Relaxed structures from a DFT study of the N-terminated rock-salt TiN(111) / bcc Mo(110) junction

They can include metastable forms and reference structures, such as a clean host or a free molecule. Learned potentials proposed many of the starting structures, and made any amorphous part.

The stack (Mo49N45Ti36), relaxed in r2SCAN under constraints:
130
Lattice="5.2042 0 0 -2.4833 13.4508 0 0 0 34" pbc="T T F"
N 2.622 1.482 6.5
N 0.033 2.977 6.5
N 2.649 4.471 6.5
N 0.06 5.966 6.5
N 2.675 7.46 6.5
N 0.086 8.955 6.5
N 2.702 10.449 6.5
N 0.113 11.944 6.5
N -2.476 13.438 6.5
Ti 4.356 1.484 7.721
Ti 1.767 2.978 7.721
Ti -0.821 4.473 7.721
Ti 1.794 5.967 7.721
Ti -0.795 7.462 7.721
Ti 1.82 8.956 7.721
Ti -0.769 10.451 7.721
Ti 1.847 11.945 7.721
Ti -0.742 13.44 7.721
N 0.886 1.485 8.941
N 3.501 2.979 8.941
N 0.912 4.474 8.941
N 3.528 5.968 8.941
N 0.939 7.463 8.941
N -1.65 8.958 8.941
N 0.965 10.452 8.941
N -1.624 11.947 8.941
N 0.992 13.441 8.941
Ti 2.62 1.486 10.162
Ti 0.031 2.981 10.162
Ti 2.646 4.475 10.162
Ti 0.058 5.97 10.162
Ti 2.673 7.464 10.162
Ti 0.084 8.959 10.162
Ti 2.699 10.453 10.162
Ti 0.11 11.948 10.162
Ti -2.479 13.443 10.162
N 4.358 1.488 11.371
N 1.763 2.985 11.367
N 4.374 4.479 11.366
N 1.783 5.973 11.367
N -0.804 7.468 11.372
N 1.816 8.962 11.377
N -0.768 10.457 11.379
N 1.851 11.95 11.379
N -0.737 13.443 11.376
Ti 3.482 0 12.59
Ti 0.888 1.491 12.585
Ti 3.494 2.98 12.582
Ti 0.896 4.477 12.584
Ti 3.508 5.976 12.585
Ti 0.924 7.473 12.586
Ti -1.657 8.97 12.589
Ti 0.967 10.466 12.593
Ti -1.617 11.958 12.593
N 2.623 1.494 13.837
N 0.023 2.988 13.828
N 2.629 4.482 13.824
N 0.039 5.974 13.828
N 2.659 7.468 13.837
N 0.082 8.962 13.847
N -2.465 13.449 13.847
N 2.711 10.457 13.855
N 0.128 11.952 13.855
Ti 1.767 0 15.04
Ti 4.37 1.503 15.022
Ti 1.763 2.998 15.01
Ti 4.361 4.484 15.01
Ti 1.768 5.968 15.022
Ti -0.807 7.453 15.029
Ti 1.828 8.949 15.042
Ti -0.744 10.449 15.059
Ti 1.877 11.95 15.057
N 0.902 1.532 16.243
N 3.467 3.014 16.235
N 0.844 4.483 16.232
N 3.452 5.953 16.236
N 0.879 7.439 16.247
N 3.537 0.042 16.259
N 3.539 8.93 16.265
N 1.003 10.442 16.284
N -1.54 11.981 16.281
Mo 0.105 0.073 17.517
Mo 2.644 1.547 17.51
Mo -0.026 3.017 17.507
Mo 2.533 4.494 17.504
Mo -0.069 5.982 17.487
Mo 2.568 7.492 17.472
Mo 0.034 9.017 17.478
Mo 2.744 10.553 17.467
Mo 0.241 12.043 17.504
Mo 4.038 0.768 19.772
Mo 1.237 2.117 19.77
Mo 3.643 3.456 19.785
Mo 0.832 4.787 19.807
Mo 3.208 6.127 19.814
Mo 0.344 7.475 19.808
Mo 2.632 8.83 19.813
Mo -0.295 10.19 19.844
Mo 2.025 11.531 19.822
Mo -0.828 12.874 19.793
Mo 0.294 0.092 22.032
Mo 2.658 1.428 22.025
Mo -0.181 2.764 22.026
Mo 2.185 4.106 22.029
Mo -0.659 5.451 22.031
Mo 1.694 6.801 22.032
Mo -1.158 8.151 22.04
Mo 1.191 9.505 22.041
Mo -1.677 10.861 22.043
Mo 0.663 12.208 22.043
Mo 4.097 0.754 24.258
Mo 1.246 2.099 24.258
Mo 3.6 3.444 24.258
Mo 0.75 4.789 24.258
Mo 3.103 6.134 24.258
Mo 0.253 7.479 24.258
Mo 2.607 8.824 24.258
Mo -0.244 10.169 24.258
Mo 2.11 11.514 24.258
Mo -0.74 12.859 24.258
Mo 0.318 0.081 26.489
Mo 2.672 1.426 26.489
Mo -0.179 2.771 26.489
Mo 2.175 4.116 26.489
Mo -0.676 5.462 26.489
Mo 1.678 6.807 26.489
Mo -1.172 8.152 26.489
Mo 1.182 9.497 26.489
Mo -1.669 10.842 26.489
Mo 0.685 12.187 26.489

One of the parted halves (N45Ti36), relaxed in r2SCAN with the first 36 atoms held:
81
Lattice="5.2042 0 0 -2.4833 13.4508 0 0 0 34" pbc="T T F"
N 2.622 1.482 6.5
N 0.033 2.977 6.5
N 2.649 4.471 6.5
N 0.06 5.966 6.5
N 2.675 7.46 6.5
N 0.086 8.955 6.5
N 2.702 10.449 6.5
N 0.113 11.944 6.5
N -2.476 13.438 6.5
Ti 4.356 1.484 7.721
Ti 1.767 2.978 7.721
Ti -0.821 4.473 7.721
Ti 1.794 5.967 7.721
Ti -0.795 7.462 7.721
Ti 1.82 8.956 7.721
Ti -0.769 10.451 7.721
Ti 1.847 11.945 7.721
Ti -0.742 13.44 7.721
N 0.886 1.485 8.941
N 3.501 2.979 8.941
N 0.912 4.474 8.941
N 3.528 5.968 8.941
N 0.939 7.463 8.941
N -1.65 8.958 8.941
N 0.965 10.452 8.941
N -1.624 11.947 8.941
N 0.992 13.441 8.941
Ti 2.62 1.486 10.162
Ti 0.031 2.981 10.162
Ti 2.646 4.475 10.162
Ti 0.058 5.97 10.162
Ti 2.673 7.464 10.162
Ti 0.084 8.959 10.162
Ti 2.699 10.453 10.162
Ti 0.11 11.948 10.162
Ti -2.479 13.443 10.162
N 4.354 1.488 11.387
N 1.765 2.982 11.387
N -0.824 4.476 11.387
N 1.791 5.971 11.387
N -0.798 7.466 11.388
N 1.818 8.96 11.387
N -0.771 10.454 11.387
N 1.844 11.949 11.387
N -0.745 13.444 11.387
Ti 0.883 1.487 12.629
Ti 3.499 2.982 12.629
Ti 0.911 4.477 12.628
Ti 3.525 5.972 12.629
Ti 0.935 7.466 12.628
Ti -1.652 8.96 12.63
Ti 0.964 10.456 12.628
Ti -1.626 11.951 12.627
Ti 0.988 13.444 12.628
N 2.619 1.489 13.751
N 0.029 2.983 13.751
N 2.645 4.478 13.751
N 0.056 5.972 13.751
N 2.672 7.467 13.751
N 0.082 8.962 13.751
N 2.698 10.455 13.751
N 0.109 11.95 13.751
N -2.48 13.445 13.751
Ti 4.363 1.473 15.293
Ti 1.774 2.968 15.293
Ti -0.815 4.462 15.293
Ti 1.801 5.958 15.293
Ti -0.789 7.452 15.293
Ti 1.827 8.946 15.293
Ti -0.762 10.441 15.293
Ti 1.853 11.935 15.292
Ti -0.736 13.43 15.293
N 0.889 1.481 16.046
N 3.504 2.975 16.046
N 0.915 4.47 16.045
N 3.531 5.965 16.046
N 0.942 7.459 16.045
N -1.647 8.954 16.046
N 0.968 10.448 16.046
N -1.621 11.942 16.045
N 0.994 13.437 16.045

One of the parted halves (Mo50), relaxed in r2SCAN with the first 20 atoms held:
50
Lattice="5.2042 0 0 -2.4833 13.4508 0 0 0 34" pbc="T T F"
Mo 4.097 0.754 24.258
Mo 1.246 2.099 24.258
Mo 3.6 3.444 24.258
Mo 0.75 4.789 24.258
Mo 3.103 6.134 24.258
Mo 0.253 7.479 24.258
Mo 2.607 8.824 24.258
Mo -0.244 10.169 24.258
Mo 2.11 11.514 24.258
Mo -0.74 12.859 24.258
Mo 0.318 0.081 26.489
Mo 2.672 1.426 26.489
Mo -0.179 2.771 26.489
Mo 2.175 4.116 26.489
Mo -0.676 5.462 26.489
Mo 1.678 6.807 26.489
Mo -1.172 8.152 26.489
Mo 1.182 9.497 26.489
Mo -1.669 10.842 26.489
Mo 0.685 12.187 26.489
Mo 0.316 0.081 17.658
Mo 2.67 1.427 17.658
Mo -0.181 2.771 17.658
Mo 2.173 4.117 17.658
Mo -0.677 5.462 17.658
Mo 1.677 6.808 17.658
Mo -1.173 8.151 17.658
Mo 1.18 9.499 17.658
Mo -1.67 10.841 17.658
Mo 0.684 12.189 17.658
Mo 4.096 0.754 19.783
Mo 1.245 2.099 19.783
Mo 3.599 3.444 19.783
Mo 0.749 4.789 19.783
Mo 3.103 6.135 19.783
Mo 0.252 7.48 19.783
Mo 2.606 8.824 19.783
Mo -0.245 10.17 19.783
Mo 2.109 11.515 19.783
Mo -0.741 12.86 19.783
Mo 0.317 0.081 22.026
Mo 2.671 1.426 22.026
Mo -0.179 2.772 22.026
Mo 2.174 4.117 22.026
Mo -0.676 5.462 22.026
Mo 1.678 6.807 22.026
Mo -1.173 8.152 22.026
Mo 1.181 9.497 22.026
Mo -1.669 10.842 22.026
Mo 0.684 12.187 22.026
